Relaxed surfaces of MoAs2S (P-1)

Miller indices refer to the conventional cell with roughly a = 6.3 Å, b = 6.3 Å, c = 16.5 Å, alpha = 90.0°, beta = 92.4°, gamma = 90.0°. A slab's termination, or an adsorbate's site, needn't be the most stable one. Unless it was free, the lattice is the bulk crystal's, which may come from another functional.

A (001) slab (16 As, 8 Mo and 8 S atoms), relaxed in r2SCAN with the first 16 atoms held:
32
Lattice="6.3301 0 0 0.002 6.2801 0 0 0 29.152" pbc="T T F"
S 1.577 0.921 6.004
S 4.731 0.922 6.003
As 3.155 4.008 6.527
As 6.317 4.015 6.475
Mo 3.153 1.578 7.632
Mo 6.319 1.581 7.613
Mo 1.572 5.657 7.868
Mo 4.737 5.659 7.868
As 1.555 3.257 8.932
As 4.756 3.259 8.928
S 3.153 0.053 9.484
S 6.318 0.053 9.475
As 1.24 2.679 11.397
As 5.074 2.688 11.395
As 1.244 4.966 12.387
As 5.078 4.976 12.384
S 3.16 1.34 14.309
S 6.321 1.324 14.33
As 1.55 4.407 14.789
As 4.771 4.404 14.797
Mo 1.58 1.996 15.941
Mo 4.736 1.989 15.95
Mo 3.156 6.046 16.122
Mo 6.327 6.049 16.156
As 3.167 3.636 17.272
As 6.306 3.635 17.276
S 4.727 0.405 17.768
S 1.586 0.457 17.755
As 5.998 3.044 19.669
As 3.469 3.053 19.664
As 0.433 5.04 20.847
As 2.699 5.05 20.84

A (001) slab with H added as an adsorbate (16 As, 1 H, 8 Mo and 8 S atoms), relaxed in r2SCAN with the first 16 atoms held:
33
Lattice="0.002 6.2801 0 -6.3301 0 0 0 0 29.152" pbc="T T F"
As -5.895 5.044 5.816
As -3.63 5.051 5.819
As -0.331 3.049 6.994
As -2.859 3.055 6.995
S -4.748 0.436 8.917
S -1.6 0.406 8.913
As -3.158 3.637 9.385
As -0.029 3.639 9.387
Mo -0.005 6.043 10.53
Mo -3.173 6.04 10.555
Mo -4.749 2.006 10.703
Mo -1.596 1.998 10.726
As -4.776 4.403 11.87
As -1.564 4.402 11.872
S 0.001 1.341 12.337
S -3.181 1.343 12.352
As -5.064 4.974 14.272
As -1.228 4.96 14.278
As -5.055 2.692 15.275
As -1.204 2.682 15.281
S -6.321 0.055 17.201
S -3.157 0.061 17.201
As -4.787 3.279 17.694
As -1.525 3.278 17.694
Mo -4.736 5.683 18.821
Mo -1.572 5.685 18.82
Mo -6.321 1.611 19.037
Mo -3.156 1.616 19.032
As -3.155 4.036 20.161
As -6.323 4.05 20.277
S -4.741 0.971 20.659
S -1.571 0.97 20.659
H -3.161 4.243 21.658

A (001) slab with H added as an adsorbate (16 As, 1 H, 8 Mo and 8 S atoms), relaxed in r2SCAN with the first 16 atoms held:
33
Lattice="0.002 6.2801 0 -6.3301 0 0 0 0 29.152" pbc="T T F"
As -5.895 5.044 5.816
As -3.63 5.051 5.819
As -0.331 3.049 6.994
As -2.859 3.055 6.995
S -4.748 0.436 8.917
S -1.6 0.406 8.913
As -3.158 3.637 9.385
As -0.029 3.639 9.387
Mo -0.005 6.043 10.53
Mo -3.173 6.04 10.555
Mo -4.749 2.006 10.703
Mo -1.596 1.998 10.726
As -4.776 4.403 11.87
As -1.564 4.402 11.872
S 0.001 1.341 12.337
S -3.181 1.343 12.352
As -5.085 4.971 14.269
As -1.251 4.968 14.275
As -5.085 2.697 15.281
As -1.239 2.696 15.281
S -3.168 0.052 17.142
S -0.004 0.044 17.156
As -4.773 3.285 17.696
As -1.563 3.285 17.697
Mo -4.748 5.675 18.774
Mo -1.585 5.675 18.775
Mo -3.168 1.608 18.962
Mo -0.003 1.586 18.997
As -3.167 4.04 20.231
H -0.006 2.939 20.357
S -4.726 0.971 20.609
S -1.61 0.972 20.609
As 0 4.499 20.576

A (001) slab with OH added as an adsorbate (16 As, 1 H, 8 Mo, 1 O and 8 S atoms), relaxed in r2SCAN with the first 16 atoms held:
34
Lattice="0.002 6.2801 0 -6.3301 0 0 0 0 29.152" pbc="T T F"
As -5.895 5.044 5.816
As -3.63 5.051 5.819
As -0.331 3.049 6.994
As -2.859 3.055 6.995
S -4.748 0.436 8.917
S -1.6 0.406 8.913
As -3.158 3.637 9.385
As -0.029 3.639 9.387
Mo -0.005 6.043 10.53
Mo -3.173 6.04 10.555
Mo -4.749 2.006 10.703
Mo -1.596 1.998 10.726
As -4.776 4.403 11.87
As -1.564 4.402 11.872
S 0.001 1.341 12.337
S -3.181 1.343 12.352
As -5.089 4.965 14.271
As -1.253 4.96 14.276
As -5.087 2.687 15.274
As -1.247 2.684 15.275
S -3.178 0.085 17.161
S -0.013 0.066 17.182
As -4.745 3.287 17.678
As -1.607 3.288 17.68
Mo -4.74 5.691 18.788
Mo -1.612 5.692 18.787
Mo -3.176 1.621 19.007
Mo -0.011 1.614 19.027
As -0.008 4.011 20.106
As -3.172 4.077 20.238
S -4.743 0.969 20.64
S -1.61 0.969 20.641
O -0.009 4.098 21.885
H -0.006 5.022 22.171

A (001) slab with OH added as an adsorbate (16 As, 1 H, 8 Mo, 1 O and 8 S atoms), relaxed in r2SCAN with the first 16 atoms held:
34
Lattice="0.002 6.2801 0 -6.3301 0 0 0 0 29.152" pbc="T T F"
As -5.895 5.044 5.816
As -3.63 5.051 5.819
As -0.331 3.049 6.994
As -2.859 3.055 6.995
S -4.748 0.436 8.917
S -1.6 0.406 8.913
As -3.158 3.637 9.385
As -0.029 3.639 9.387
Mo -0.005 6.043 10.53
Mo -3.173 6.04 10.555
Mo -4.749 2.006 10.703
Mo -1.596 1.998 10.726
As -4.776 4.403 11.87
As -1.564 4.402 11.872
S 0.001 1.341 12.337
S -3.181 1.343 12.352
As -5.088 4.978 14.265
As -1.25 4.964 14.27
As -5.061 2.698 15.272
As -1.224 2.673 15.257
S -3.12 0.076 17.083
S -0.011 0.08 17.141
As -1.521 3.256 17.646
As -4.804 3.292 17.672
Mo -4.729 5.716 18.718
Mo -1.621 5.671 18.726
Mo -3.179 1.617 18.912
Mo -0.016 1.552 19.034
As -3.133 4.011 20.135
O -0.084 3.172 20.548
S -1.648 0.847 20.577
S -4.688 0.96 20.582
As -5.342 4.679 20.972
H -0.354 2.765 21.381

A (001) slab (16 As, 8 Mo and 8 S atoms), relaxed in r2SCAN with the first 16 atoms held:
32
Lattice="0.002 6.2801 0 -6.3301 0 0 0 0 29.152" pbc="T T F"
As -5.895 5.044 5.816
As -3.63 5.051 5.819
As -0.331 3.049 6.994
As -2.859 3.055 6.995
S -4.748 0.436 8.917
S -1.6 0.406 8.913
As -3.158 3.637 9.385
As -0.029 3.639 9.387
Mo -0.005 6.043 10.53
Mo -3.173 6.04 10.555
Mo -4.749 2.006 10.703
Mo -1.596 1.998 10.726
As -4.776 4.403 11.87
As -1.564 4.402 11.872
S 0.001 1.341 12.337
S -3.181 1.343 12.352
As -5.089 4.977 14.272
As -1.254 4.964 14.281
As -5.094 2.712 15.295
As -1.217 2.699 15.294
S -6.327 0.086 17.209
S -3.165 0.082 17.201
As -4.766 3.289 17.767
As -1.559 3.287 17.764
Mo -4.745 5.687 18.82
Mo -1.577 5.688 18.814
Mo -6.328 1.61 19.076
Mo -3.162 1.604 19.056
As -3.157 4.033 20.138
As -0.001 4.047 20.219
S -4.74 0.95 20.684
S -1.585 0.945 20.683
